Relaxed crystal structures

ScIn (P4/mmm), relaxed in r2SCAN+rVV10:
{"group": "P4/mmm", "cell": {"a": 3.182, "c": 4.342}, "sites": [["Sc", "1a", 0, 0, 0], ["In", "1d", 0.5, 0.5, 0.5]]}

ScTi2N2 (Immm), relaxed in r2SCAN+rVV10:
{"group": "Immm", "cell": {"a": 3.104, "b": 4.12, "c": 9.573}, "sites": [["Sc", "2a", 0, 0, 0], ["Ti", "4i", 0, 0, 0.3113], ["N", "4j", 0.5, 0, 0.1678]]}

ScTi2N2 (P-3m1), relaxed in r2SCAN+rVV10:
{"group": "P-3m1", "cell": {"a": 3.065, "c": 7.381}, "sites": [["Sc", "1a", 0, 0, 0], ["N", "2d", "1/3", "2/3", 0.1851], ["Ti", "2d", "1/3", "2/3", 0.671]]}

ScTi2N2 (R-3m), relaxed in r2SCAN+rVV10:
{"group": "R-3m", "cell": {"a": 3.059, "c": 22.044}, "sites": [["Sc", "3a", 0, 0, 0], ["Ti", "6c", 0, 0, 0.2217], ["N", "6c", 0, 0, 0.3951]]}

ScNiZn (Cmcm), relaxed in r2SCAN+rVV10:
{"group": "Cmcm", "cell": {"a": 4.029, "b": 8.878, "c": 5.063}, "sites": [["Sc", "4c", 0, 0.2943, 0.25], ["Ni", "4c", 0, 0.5895, 0.25], ["Zn", "4a", 0, 0, 0]]}

ScNiZn (Pnma), relaxed in r2SCAN+rVV10:
{"group": "Pnma", "cell": {"a": 6.27, "b": 3.799, "c": 7.611}, "sites": [["Sc", "4c", 0.0421, 0.25, 0.6802], ["Zn", "4c", 0.1381, 0.25, 0.0572], ["Ni", "4c", 0.7507, 0.25, 0.1316]]}
